Relaxed surfaces of MoReB4 (P-6m2)

Miller indices refer to the conventional cell with roughly a = 2.9 Å, c = 7.6 Å. A slab's termination, or an adsorbate's site, needn't be the most stable one. Unless it was free, the lattice is the bulk crystal's, which may come from another functional.

A (10-10) slab (16 B, 4 Mo and 4 Re atoms), relaxed in r2SCAN with the first 12 atoms held:
24
Lattice="2.9068 0 0 0 7.6054 0 0 0 22.9711" pbc="T T F"
Mo 1.453 0 6.19
B 1.453 2.294 6.268
B 1.453 5.311 6.268
B 0 1.591 6.729
B 0 6.014 6.729
Re 0 3.803 6.938
Mo 0 0 8.557
B 0 2.262 8.557
B 0 5.344 8.557
B 1.453 1.594 9.396
Re 1.453 3.803 9.396
B 1.453 6.011 9.396
Mo 1.453 0 11.097
B 1.453 2.259 11.082
B 1.453 5.346 11.082
B 0 1.591 11.928
Re 0 3.803 11.913
B 0 6.014 11.928
Mo 0 0 13.63
B 0 2.268 13.676
B 0 5.337 13.676
B 1.453 1.61 14.247
Re 1.453 3.803 14.244
B 1.453 5.995 14.247

A (10-10) slab (16 B, 4 Mo and 4 Re atoms), relaxed in r2SCAN with the first 12 atoms held:
24
Lattice="2.9068 0 0 0 7.6054 0 0 0 22.9711" pbc="T T F"
B 1.453 1.609 6.233
Re 1.453 3.803 6.231
B 1.453 5.997 6.233
B 0 2.267 6.802
B 0 5.339 6.802
Mo 0 0 6.854
B 0 1.594 8.557
Re 0 3.803 8.557
B 0 6.011 8.557
Mo 1.453 0 9.396
B 1.453 2.262 9.396
B 1.453 5.344 9.396
B 1.453 1.581 11.088
Re 1.453 3.803 11.09
B 1.453 6.024 11.088
Mo 0 0 11.946
B 0 2.267 11.891
B 0 5.339 11.891
Re 0 3.803 13.533
B 0 1.594 13.764
B 0 6.011 13.764
B 1.453 2.3 14.205
B 1.453 5.306 14.205
Mo 1.453 0 14.294

A (10-10) slab with H2O added as an adsorbate (48 B, 2 H, 12 Mo, 1 O and 12 Re atoms), relaxed in r2SCAN with the first 36 atoms held:
75
Lattice="2.9068 7.6054 0 -8.7203 0 0 0 0 22.9711" pbc="T T F"
Mo -7.267 0 6.19
Mo -4.36 0 6.19
Mo -1.453 0 6.19
B -7.267 2.294 6.268
B -4.36 2.294 6.268
B -1.453 2.294 6.268
B -4.36 5.311 6.268
B -1.453 5.311 6.268
B 1.453 5.311 6.268
B -5.814 1.591 6.729
B -2.907 1.591 6.729
B 0 1.591 6.729
B -5.814 6.014 6.729
B -2.907 6.014 6.729
B 0 6.014 6.729
Re -5.814 3.803 6.938
Re -2.907 3.803 6.938
Re 0 3.803 6.938
Mo -5.814 0 8.557
Mo -2.907 0 8.557
Mo 0 0 8.557
B -5.814 2.262 8.557
B -2.907 2.262 8.557
B 0 2.262 8.557
B -5.814 5.344 8.557
B -2.907 5.344 8.557
B 0 5.344 8.557
B -7.267 1.594 9.396
B -4.36 1.594 9.396
B -1.453 1.594 9.396
Re -4.36 3.803 9.396
Re -1.453 3.803 9.396
Re 1.453 3.803 9.396
B -4.36 6.011 9.396
B -1.453 6.011 9.396
B 1.453 6.011 9.396
Mo -7.266 0 11.095
Mo -4.36 0.001 11.095
Mo -1.454 0.001 11.094
B -7.267 2.26 11.085
B -4.359 2.26 11.083
B -1.455 2.26 11.083
B -4.358 5.347 11.083
B -1.455 5.346 11.082
B 1.453 5.345 11.084
B -5.811 1.59 11.928
B -2.907 1.589 11.924
B -0.001 1.59 11.926
Re -5.81 3.802 11.912
Re -2.907 3.806 11.912
Re -0.004 3.802 11.912
B -5.813 6.015 11.924
B -2.907 6.019 11.927
B -0.001 6.014 11.924
Mo -8.717 0 13.625
Mo -5.812 0.002 13.629
Mo -0.004 7.603 13.625
B -5.811 2.274 13.676
B -2.907 2.262 13.675
B 0 2.273 13.679
B -5.805 5.332 13.671
B -2.907 5.344 13.671
B -0.007 5.33 13.667
B -7.265 1.609 14.232
B -4.36 1.607 14.243
B -1.453 1.601 14.238
Re -4.348 3.805 14.241
Re -1.465 3.803 14.24
B 1.453 6.013 14.177
Re 1.454 3.801 14.263
B -4.359 5.995 14.266
B -1.454 5.99 14.262
O 1.467 4.022 16.589
H -6.457 4.545 16.753
H 0.732 4.623 16.766

A (10-10) slab with H2O added as an adsorbate (48 B, 2 H, 12 Mo, 1 O and 12 Re atoms), relaxed in r2SCAN with the first 36 atoms held:
75
Lattice="2.9068 7.6054 0 -8.7203 0 0 0 0 22.9711" pbc="T T F"
B -7.267 1.609 6.233
B -4.36 1.609 6.233
B -1.453 1.609 6.233
Re -4.36 3.803 6.231
Re -1.453 3.803 6.231
Re 1.453 3.803 6.231
B -4.36 5.997 6.233
B -1.453 5.997 6.233
B 1.453 5.997 6.233
B -5.814 2.267 6.802
B -2.907 2.267 6.802
B 0 2.267 6.802
B -5.814 5.339 6.802
B -2.907 5.339 6.802
B 0 5.339 6.802
Mo -5.814 0 6.854
Mo -2.907 0 6.854
Mo 0 0 6.854
B -5.814 1.594 8.557
B -2.907 1.594 8.557
B 0 1.594 8.557
Re -5.814 3.803 8.557
Re -2.907 3.803 8.557
Re 0 3.803 8.557
B -5.814 6.011 8.557
B -2.907 6.011 8.557
B 0 6.011 8.557
Mo -7.267 0 9.396
Mo -4.36 0 9.396
Mo -1.453 0 9.396
B -7.267 2.262 9.396
B -4.36 2.262 9.396
B -1.453 2.262 9.396
B -4.36 5.344 9.396
B -1.453 5.344 9.396
B 1.453 5.344 9.396
B -7.267 1.581 11.094
B -4.36 1.583 11.086
B -1.453 1.582 11.088
Re -4.361 3.803 11.089
Re -1.453 3.802 11.089
Re 1.454 3.803 11.089
B -4.359 6.024 11.093
B -1.452 6.022 11.087
B 1.454 6.024 11.088
Mo -8.719 0 11.942
Mo -5.808 -0.001 11.937
Mo -2.905 0 11.932
B -5.813 2.266 11.892
B -2.906 2.271 11.886
B 0 2.265 11.893
B -5.814 5.339 11.893
B -2.907 5.34 11.891
B 0 5.334 11.888
Re -5.817 3.803 13.536
Re -2.912 3.804 13.534
Re -0.001 3.799 13.537
B -5.823 1.587 13.757
B -2.912 1.599 13.759
B -0.002 1.586 13.753
B -5.815 6.019 13.756
B -2.916 6.019 13.752
B -0.004 6.006 13.76
B -7.271 2.295 14.216
B -4.368 2.299 14.201
B -1.456 2.297 14.21
B -4.364 5.307 14.211
B -1.461 5.308 14.197
B 1.452 5.308 14.214
Mo -7.273 0.001 14.348
Mo -4.357 0.001 14.278
Mo 1.437 7.605 14.28
O -4.54 7.577 16.7
H -5.062 6.8 16.93
H -7.98 0.735 16.951

A (10-10) slab with H2O added as an adsorbate (48 B, 2 H, 12 Mo, 1 O and 12 Re atoms), relaxed in r2SCAN with the first 36 atoms held:
75
Lattice="2.9068 7.6054 0 -8.7203 0 0 0 0 22.9711" pbc="T T F"
B -7.267 1.609 6.233
B -4.36 1.609 6.233
B -1.453 1.609 6.233
Re -4.36 3.803 6.231
Re -1.453 3.803 6.231
Re 1.453 3.803 6.231
B -4.36 5.997 6.233
B -1.453 5.997 6.233
B 1.453 5.997 6.233
B -5.814 2.267 6.802
B -2.907 2.267 6.802
B 0 2.267 6.802
B -5.814 5.339 6.802
B -2.907 5.339 6.802
B 0 5.339 6.802
Mo -5.814 0 6.854
Mo -2.907 0 6.854
Mo 0 0 6.854
B -5.814 1.594 8.557
B -2.907 1.594 8.557
B 0 1.594 8.557
Re -5.814 3.803 8.557
Re -2.907 3.803 8.557
Re 0 3.803 8.557
B -5.814 6.011 8.557
B -2.907 6.011 8.557
B 0 6.011 8.557
Mo -7.267 0 9.396
Mo -4.36 0 9.396
Mo -1.453 0 9.396
B -7.267 2.262 9.396
B -4.36 2.262 9.396
B -1.453 2.262 9.396
B -4.36 5.344 9.396
B -1.453 5.344 9.396
B 1.453 5.344 9.396
B -7.267 1.583 11.089
B -4.361 1.585 11.083
B -1.454 1.583 11.088
Re -4.362 3.803 11.093
Re -1.452 3.802 11.093
Re 1.453 3.803 11.093
B -4.36 6.022 11.088
B -1.453 6.02 11.083
B 1.453 6.023 11.089
Mo -2.912 0.001 11.922
Mo 0 0 11.94
B -5.816 2.266 11.894
B -2.905 2.268 11.891
B 0.001 2.255 11.905
B -5.815 5.35 11.906
B -2.909 5.337 11.891
B 0.003 5.34 11.894
Mo -2.902 7.604 11.921
Re -5.818 3.807 13.54
Re -2.907 3.803 13.536
Re 0.004 3.799 13.54
B 0.001 1.585 13.677
B -5.815 6.021 13.679
B -5.832 1.589 13.763
B -2.891 1.59 13.754
B -2.923 6.015 13.755
B 0.018 6.017 13.765
Mo -4.361 0 14.239
B -4.362 2.293 14.174
B -1.441 2.292 14.246
B -4.373 5.313 14.247
B -1.452 5.312 14.173
B -7.28 2.288 14.252
B 1.466 5.318 14.252
Mo -1.451 0.002 14.371
Mo -4.363 7.604 14.368
O -0.001 0.009 16.311
H 0 0.804 16.857
H -5.824 6.83 16.872

A (10-10) slab with NH3 added as an adsorbate (48 B, 3 H, 12 Mo, 1 N and 12 Re atoms), relaxed in r2SCAN with the first 36 atoms held:
76
Lattice="2.9068 7.6054 0 -8.7203 0 0 0 0 22.9711" pbc="T T F"
Mo -7.267 0 6.19
Mo -4.36 0 6.19
Mo -1.453 0 6.19
B -7.267 2.294 6.268
B -4.36 2.294 6.268
B -1.453 2.294 6.268
B -4.36 5.311 6.268
B -1.453 5.311 6.268
B 1.453 5.311 6.268
B -5.814 1.591 6.729
B -2.907 1.591 6.729
B 0 1.591 6.729
B -5.814 6.014 6.729
B -2.907 6.014 6.729
B 0 6.014 6.729
Re -5.814 3.803 6.938
Re -2.907 3.803 6.938
Re 0 3.803 6.938
Mo -5.814 0 8.557
Mo -2.907 0 8.557
Mo 0 0 8.557
B -5.814 2.262 8.557
B -2.907 2.262 8.557
B 0 2.262 8.557
B -5.814 5.344 8.557
B -2.907 5.344 8.557
B 0 5.344 8.557
B -7.267 1.594 9.396
B -4.36 1.594 9.396
B -1.453 1.594 9.396
Re -4.36 3.803 9.396
Re -1.453 3.803 9.396
Re 1.453 3.803 9.396
B -4.36 6.011 9.396
B -1.453 6.011 9.396
B 1.453 6.011 9.396
Mo -7.267 0 11.093
Mo -4.36 0.001 11.094
Mo -1.453 0 11.093
B -7.265 2.26 11.081
B -4.362 2.259 11.083
B -1.453 2.261 11.086
B -4.362 5.346 11.082
B -1.453 5.344 11.086
B 1.456 5.347 11.082
B -5.814 1.588 11.924
B -2.907 1.59 11.926
B 0.002 1.591 11.926
Re -5.814 3.803 11.911
Re -2.912 3.803 11.912
Re 0.007 3.802 11.909
B -5.814 6.019 11.925
B -2.909 6.014 11.927
B 0.001 6.015 11.925
Mo -2.907 0 13.625
Mo 0 0.003 13.627
Mo -2.911 7.603 13.627
B -5.815 2.261 13.671
B -2.914 2.274 13.675
B 0.002 2.279 13.67
B -5.816 5.345 13.67
B -2.915 5.33 13.67
B 0.003 5.329 13.673
B -1.453 1.605 14.214
Re -7.253 3.803 14.241
Re -4.377 3.802 14.239
B -1.455 6.005 14.2
B -7.269 1.612 14.25
B -4.363 1.604 14.254
Re -1.458 3.803 14.274
B -4.363 5.993 14.259
B 1.452 5.999 14.256
N -1.559 3.866 16.525
H -2.187 4.602 16.83
H -1.883 2.99 16.917
H -0.642 4.063 16.908

A (10-10) slab with NH3 added as an adsorbate (48 B, 3 H, 12 Mo, 1 N and 12 Re atoms), relaxed in r2SCAN with the first 36 atoms held:
76
Lattice="2.9068 7.6054 0 -8.7203 0 0 0 0 22.9711" pbc="T T F"
B -7.267 1.609 6.233
B -4.36 1.609 6.233
B -1.453 1.609 6.233
Re -4.36 3.803 6.231
Re -1.453 3.803 6.231
Re 1.453 3.803 6.231
B -4.36 5.997 6.233
B -1.453 5.997 6.233
B 1.453 5.997 6.233
B -5.814 2.267 6.802
B -2.907 2.267 6.802
B 0 2.267 6.802
B -5.814 5.339 6.802
B -2.907 5.339 6.802
B 0 5.339 6.802
Mo -5.814 0 6.854
Mo -2.907 0 6.854
Mo 0 0 6.854
B -5.814 1.594 8.557
B -2.907 1.594 8.557
B 0 1.594 8.557
Re -5.814 3.803 8.557
Re -2.907 3.803 8.557
Re 0 3.803 8.557
B -5.814 6.011 8.557
B -2.907 6.011 8.557
B 0 6.011 8.557
Mo -7.267 0 9.396
Mo -4.36 0 9.396
Mo -1.453 0 9.396
B -7.267 2.262 9.396
B -4.36 2.262 9.396
B -1.453 2.262 9.396
B -4.36 5.344 9.396
B -1.453 5.344 9.396
B 1.453 5.344 9.396
B -7.267 1.582 11.096
B -4.361 1.582 11.086
B -1.453 1.583 11.088
Re -4.361 3.803 11.088
Re -1.453 3.802 11.088
Re 1.454 3.802 11.09
B -4.36 6.025 11.093
B -1.452 6.022 11.086
B 1.453 6.022 11.087
Mo -0.001 0 11.942
B -5.812 2.267 11.893
B -2.906 2.27 11.886
B 0 2.266 11.894
B -5.815 5.34 11.893
B -2.906 5.341 11.891
B 0 5.333 11.888
Mo -2.903 7.604 11.94
Mo 0.001 7.604 11.927
Re -5.816 3.803 13.536
Re -2.909 3.806 13.533
Re 0.001 3.801 13.54
B -5.817 6.02 13.749
B -2.908 6.021 13.749
B -5.823 1.586 13.766
B -2.908 1.599 13.752
B 0.005 1.587 13.762
B 0.001 6.006 13.758
B -7.268 2.294 14.234
B -4.363 2.301 14.198
B -1.453 2.299 14.199
B -4.362 5.307 14.179
B -1.456 5.312 14.211
B 1.455 5.309 14.225
Mo -4.35 0 14.279
Mo 1.439 7.604 14.281
Mo -7.27 0.003 14.359
N -4.442 7.3 16.656
H -5.217 6.688 16.886
H -3.592 6.854 16.982
H -7.467 0.562 17.165
